Relaxed point defects in Hf8Ti8C7N8 (R-3m)

Each is one defect in a periodic cell, named by the atoms that it adds and removes. Nearby atoms may have rearranged, and its site needn't be the most stable one. Unless it was free, the lattice is the bulk crystal's, which may come from another functional.

Cu in place of one Hf atom (C21CuHf23N24Ti24), relaxed in PBEsol:
93
Lattice="-3.1314 -1.8079 -10.1267 -9.3943 -5.4238 0 0 10.8476 0" pbc="T T T"
Ti -6.282 -3.627 -8.967
Ti -9.393 1.83 -8.967
Ti -10.884 -6.246 -8.874
Ti -9.427 -3.722 -8.876
Ti -7.762 -0.859 -8.909
Ti -4.787 -0.866 -8.92
Ti -11.037 -0.847 -8.92
Ti -6.253 1.713 -8.911
Ti -3.091 1.784 -8.943
Ti -7.877 4.549 -8.934
Ti -4.611 4.559 -8.912
Ti -3.137 7.15 -8.908
N -10.935 -2.635 -7.81
N -3.185 -0.06 -7.814
N -9.345 5.395 -7.8
N -7.856 -2.717 -7.717
N -9.391 -0.02 -7.719
N -6.261 -0.002 -7.745
N -10.968 2.738 -7.717
N -7.819 2.721 -7.717
N -4.694 2.709 -7.719
N -6.267 5.411 -7.717
N -3.129 5.424 -7.745
N -4.678 8.143 -7.72
Hf -7.863 -4.519 -6.389
Hf -9.426 -1.861 -6.436
Hf -6.262 -1.816 -6.396
Hf -3.102 -1.754 -6.436
Hf -10.953 0.907 -6.396
Hf -7.835 0.902 -6.395
Hf -4.635 0.906 -6.403
Hf -9.412 3.645 -6.389
Hf -6.257 3.612 -6.434
Hf -3.103 3.56 -6.403
Hf -4.7 6.334 -6.397
Cu -10.951 -4.526 -5.806
C -10.959 -0.914 -5.071
C -7.828 -0.901 -5.074
C -4.688 -0.9 -5.071
C -9.393 1.811 -5.075
C -6.256 1.804 -5.078
C -7.836 4.524 -5.069
C -4.69 4.515 -5.079
C -6.264 7.23 -5.076
C -3.133 7.23 -5.075
C -9.355 -3.593 -5.028
C -3.161 1.824 -5.031
C -1.565 9.898 -5.028
Hf -9.395 -5.423 -3.702
Hf -7.82 -2.715 -3.74
Hf -9.391 0.001 -3.746
Hf -6.261 0.002 -3.715
Hf -3.137 0.005 -3.735
Hf -7.836 2.708 -3.746
Hf -4.699 2.712 -3.737
Hf -1.572 2.714 -3.735
Hf -6.262 5.434 -3.747
Hf -3.132 5.421 -3.718
Hf -4.698 8.13 -3.748
Hf -1.559 8.131 -3.74
N -9.395 -1.803 -2.389
N -6.265 -1.793 -2.42
N -3.137 -1.812 -2.391
N -7.818 0.898 -2.416
N -4.715 0.897 -2.417
N -1.557 0.897 -2.41
N -9.392 3.628 -2.41
N -6.265 3.619 -2.397
N -3.133 3.633 -2.415
N -7.838 6.318 -2.408
N -4.682 6.321 -2.422
N -1.579 6.322 -2.42
Ti -6.266 -3.616 -1.159
Ti -9.397 -3.519 -1.23
Ti -4.633 -0.954 -1.223
Ti -1.65 -0.951 -1.222
Ti -7.908 -0.937 -1.228
Ti -9.394 1.818 -1.168
Ti -3.14 1.805 -1.169
Ti -6.271 1.901 -1.223
Ti -7.751 4.485 -1.228
Ti -4.774 4.48 -1.232
Ti -1.493 4.481 -1.217
Ti -3.136 7.314 -1.229
C -7.827 -2.71 0
C -4.703 -2.712 -0.006
C -9.395 0.001 -0.01
C -3.149 -0.006 -0.007
C -7.833 2.73 -0.007
C -4.7 2.713 -0.003
C -1.567 2.713 -0.009
C -6.267 5.429 -0.005
C -1.569 8.135 -0.003

Cu in place of one Ti atom (C21CuHf24N24Ti23), relaxed in PBEsol:
93
Lattice="-3.1314 -1.8079 -10.1267 -9.3943 -5.4238 0 0 10.8476 0" pbc="T T T"
C -10.95 -4.526 -10.121
C -6.259 -1.801 -10.122
C -10.964 0.897 -10.123
C -7.836 0.906 -10.122
C -4.7 0.908 -10.119
C -3.135 3.616 -10.119
C -4.702 6.333 -10.122
Cu -7.848 4.533 -9.323
Ti -6.268 -3.609 -8.962
Ti -9.403 1.81 -8.959
Ti -3.124 1.803 -8.959
Ti -9.382 -3.739 -8.888
Ti -11.044 -0.87 -8.9
Ti -7.752 -0.867 -8.9
Ti -4.768 -0.848 -8.9
Ti -6.307 1.73 -8.88
Ti -10.85 4.567 -8.886
Ti -4.65 4.595 -8.881
Ti -3.125 7.147 -8.9
N -9.463 -5.384 -7.684
N -10.951 -2.706 -7.714
N -7.836 -2.716 -7.718
N -4.676 -2.697 -7.711
N -9.397 -0.026 -7.711
N -6.264 -0.003 -7.733
N -3.131 -0.01 -7.715
N -7.805 2.631 -7.663
N -10.96 2.721 -7.717
N -4.727 2.73 -7.724
N -6.182 5.444 -7.662
N -3.129 5.427 -7.731
Hf -10.988 -4.503 -6.363
Hf -9.396 -1.821 -6.424
Hf -6.259 -1.824 -6.385
Hf -3.119 -1.801 -6.423
Hf -10.946 0.908 -6.384
Hf -7.835 0.879 -6.368
Hf -4.698 0.907 -6.384
Hf -9.374 3.613 -6.422
Hf -6.274 3.623 -6.447
Hf -3.137 3.616 -6.383
Hf -7.815 6.313 -6.421
Hf -4.68 6.345 -6.366
C -9.391 -3.621 -5.066
C -7.829 -0.918 -5.053
C -4.697 -0.902 -5.06
C -9.393 1.808 -5.063
C -6.263 1.807 -5.06
C -3.143 1.817 -5.054
C -10.953 4.518 -5.066
C -7.826 4.518 -5.075
C -4.696 4.522 -5.056
C -1.568 4.52 -5.056
C -6.263 7.229 -5.062
C -3.12 7.238 -5.05
Hf -9.394 -5.423 -3.716
Hf -7.825 -2.721 -3.737
Hf -4.702 -2.707 -3.733
Hf -9.397 0 -3.729
Hf -6.265 -0.002 -3.702
Hf -3.129 0.009 -3.735
Hf -7.834 2.706 -3.744
Hf -4.697 2.711 -3.733
Hf -1.572 2.71 -3.73
Hf -6.268 5.431 -3.743
Hf -3.134 5.428 -3.689
Hf -1.553 8.136 -3.733
N -7.846 -4.529 -2.409
N -9.395 -1.812 -2.382
N -6.268 -1.794 -2.408
N -3.129 -1.798 -2.389
N -7.821 0.893 -2.409
N -4.711 0.897 -2.41
N -1.551 0.902 -2.406
N -9.388 3.632 -2.411
N -6.273 3.613 -2.388
N -3.134 3.629 -2.406
N -4.687 6.321 -2.398
N -1.573 6.324 -2.407
Ti -9.386 -3.528 -1.223
Ti -7.9 -0.958 -1.221
Ti -4.612 -0.92 -1.239
Ti -1.635 -0.937 -1.221
Ti -9.401 1.798 -1.152
Ti -6.268 1.888 -1.216
Ti -7.775 4.457 -1.236
Ti -4.797 4.468 -1.215
Ti -1.494 4.479 -1.214
Ti -3.133 7.344 -1.217
Ti -3.129 1.823 -1.15
Ti -6.256 7.223 -1.148
C -4.685 -2.653 -0.026
C -6.307 5.384 -0.025

Cu in place of one C atom (C20CuHf24N24Ti24), relaxed in PBEsol:
93
Lattice="-3.1314 -1.8079 -10.1267 -9.3943 -5.4238 0 0 10.8476 0" pbc="T T T"
C -10.966 -4.493 -10.12
C -7.822 -4.492 -10.12
Ti -6.259 -3.593 -8.957
Ti -3.135 1.83 -8.959
Ti -9.394 -3.708 -8.887
Ti -11.054 -0.874 -8.909
Ti -7.736 -0.874 -8.909
Ti -4.785 -0.87 -8.908
Ti -9.395 1.614 -8.882
Ti -6.274 1.727 -8.91
Ti -4.609 4.554 -8.903
Ti -3.121 7.154 -8.913
Ti -11.051 -6.179 -8.81
Ti -7.742 4.668 -8.804
N -9.393 -5.395 -7.717
N -10.953 -2.695 -7.707
N -7.837 -2.698 -7.706
N -4.683 -2.7 -7.707
N -9.394 -0.04 -7.716
N -6.261 -0.004 -7.734
N -3.144 0.012 -7.697
N -10.979 2.713 -7.718
N -7.811 2.712 -7.721
N -4.711 2.726 -7.712
N -6.25 5.439 -7.692
N -3.135 5.423 -7.735
Hf -10.954 -4.507 -6.365
Hf -7.826 -4.509 -6.362
Hf -9.395 -1.806 -6.417
Hf -6.26 -1.812 -6.384
Hf -10.969 0.914 -6.382
Hf -7.824 0.917 -6.385
Hf -4.688 0.909 -6.397
Hf -9.393 3.616 -6.429
Hf -6.262 3.612 -6.411
Hf -3.135 3.61 -6.385
Hf -4.709 6.329 -6.39
Hf -3.132 9.033 -6.41
C -9.393 -3.611 -5.057
C -6.258 -3.613 -5.052
C -10.957 -0.907 -5.066
C -7.829 -0.904 -5.063
C -4.7 -0.901 -5.061
C -1.569 -0.906 -5.065
C -9.399 1.805 -5.074
C -6.264 1.803 -5.069
C -3.131 1.808 -5.063
C -7.829 4.52 -5.063
C -4.694 4.522 -5.062
C -3.131 7.232 -5.063
Hf -7.831 2.701 -3.765
Hf -4.703 2.699 -3.762
Hf -9.395 -5.42 -3.716
Hf -7.834 -2.725 -3.742
Hf -9.397 0.004 -3.742
Hf -6.262 -0.002 -3.71
Hf -3.128 0.006 -3.741
Hf -1.575 2.707 -3.73
Hf -6.264 5.424 -3.698
Hf -3.131 5.43 -3.717
Hf -4.688 8.126 -3.745
Hf -1.554 8.134 -3.737
N -7.847 -4.52 -2.405
N -9.396 -1.803 -2.393
N -6.263 -1.768 -2.411
N -3.128 -1.807 -2.392
N -7.82 0.89 -2.421
N -4.705 0.887 -2.419
N -1.552 0.89 -2.415
N -9.407 3.601 -2.435
N -6.264 3.587 -2.409
N -3.118 3.603 -2.43
N -4.678 6.327 -2.408
N -1.58 6.316 -2.42
Ti -7.915 4.372 -1.323
Ti -4.606 4.371 -1.317
Ti -9.383 -3.535 -1.217
Ti -6.262 -3.422 -1.245
Ti -7.921 -0.934 -1.218
Ti -4.604 -0.934 -1.218
Ti -1.654 -0.938 -1.223
Ti -9.398 1.785 -1.17
Ti -3.128 1.785 -1.168
Ti -6.263 1.9 -1.239
Ti -1.478 4.485 -1.219
Ti -3.142 7.31 -1.213
C -3.127 -0.001 0
C -7.836 2.684 -0.007
C -4.691 2.685 -0.007
C -1.566 2.712 0
Cu -6.263 5.424 0
C -0.004 5.425 0
C -1.566 8.136 0

Cu in place of one N atom (C21CuHf24N23Ti24), relaxed in PBEsol:
93
Lattice="-3.1314 -1.8079 -10.1267 -9.3943 -5.4238 0 0 10.8476 0" pbc="T T T"
C -4.708 0.922 -10.066
C -3.15 3.62 -10.065
Ti -6.28 -3.569 -8.96
Ti -2.843 1.645 -8.983
Ti -9.44 1.805 -8.961
Ti -9.335 -3.72 -8.893
Ti -11.051 -0.852 -8.884
Ti -7.79 -0.922 -8.902
Ti -4.786 -0.848 -8.887
Ti -6.535 1.593 -8.948
Ti -10.838 4.524 -8.893
Ti -7.867 4.544 -8.901
Ti -4.645 4.87 -8.945
Ti -3.093 7.211 -8.902
Cu -4.698 2.716 -8.268
N -10.914 -2.728 -7.713
N -7.837 -2.712 -7.709
N -4.678 -2.674 -7.705
N -9.415 -0.033 -7.703
N -6.31 -0.036 -7.723
N -3.091 -0.026 -7.716
N -10.96 2.723 -7.71
N -7.835 2.688 -7.714
N -9.36 5.408 -7.729
N -6.243 5.445 -7.716
N -3.122 5.488 -7.725
Hf -10.952 -4.519 -6.369
Hf -9.392 -1.817 -6.408
Hf -6.272 -1.819 -6.379
Hf -10.953 0.92 -6.377
Hf -7.842 0.893 -6.373
Hf -9.385 3.602 -6.386
Hf -6.3 3.64 -6.381
Hf -7.811 6.333 -6.384
Hf -4.692 6.348 -6.371
Hf -3.118 9.046 -6.415
Hf -4.69 0.852 -6.34
Hf -3.08 3.642 -6.335
C -4.694 -0.9 -5.061
C -6.262 1.806 -5.067
C -3.125 1.811 -5.066
C -10.952 4.519 -5.051
C -7.824 4.52 -5.06
C -4.691 4.523 -5.062
C -1.566 4.521 -5.052
C -9.388 -3.613 -5.044
C -6.263 -3.613 -5.043
C -7.831 -0.907 -5.042
C -9.394 1.807 -5.046
C -3.124 7.235 -5.046
Hf -4.691 2.706 -3.751
Hf -7.819 -2.715 -3.724
Hf -4.697 -2.705 -3.737
Hf -9.408 0.002 -3.717
Hf -6.269 -0.001 -3.696
Hf -3.123 0.016 -3.727
Hf -7.832 2.701 -3.735
Hf -1.572 2.713 -3.71
Hf -9.38 5.424 -3.703
Hf -6.252 5.429 -3.736
Hf -3.133 5.429 -3.685
Hf -1.556 8.139 -3.732
N -9.399 -1.804 -2.357
N -6.264 -1.793 -2.401
N -3.129 -1.792 -2.391
N -7.834 0.886 -2.401
N -4.714 0.895 -2.414
N -1.541 0.91 -2.4
N -9.39 3.635 -2.414
N -6.271 3.611 -2.396
N -3.141 3.633 -2.394
N -7.837 6.321 -2.403
N -4.672 6.323 -2.404
N -1.577 6.337 -2.392
Ti -9.413 -3.532 -1.227
Ti -7.902 -0.925 -1.224
Ti -4.622 -0.943 -1.23
Ti -1.646 -0.908 -1.238
Ti -9.376 1.831 -1.164
Ti -3.147 1.791 -1.163
Ti -6.286 1.885 -1.239
Ti -7.748 4.477 -1.232
Ti -4.787 4.452 -1.237
Ti -6.223 7.207 -1.167
Ti -3.124 7.346 -1.236
Ti -1.492 4.48 -1.121
C -7.745 -2.758 -0.032
C -3.143 0.011 -0.006
C -4.785 2.642 -0.028
C -7.839 2.718 -0.006
C -6.244 5.412 -0.007
C -4.677 8.134 -0.005
C -1.547 8.252 -0.028
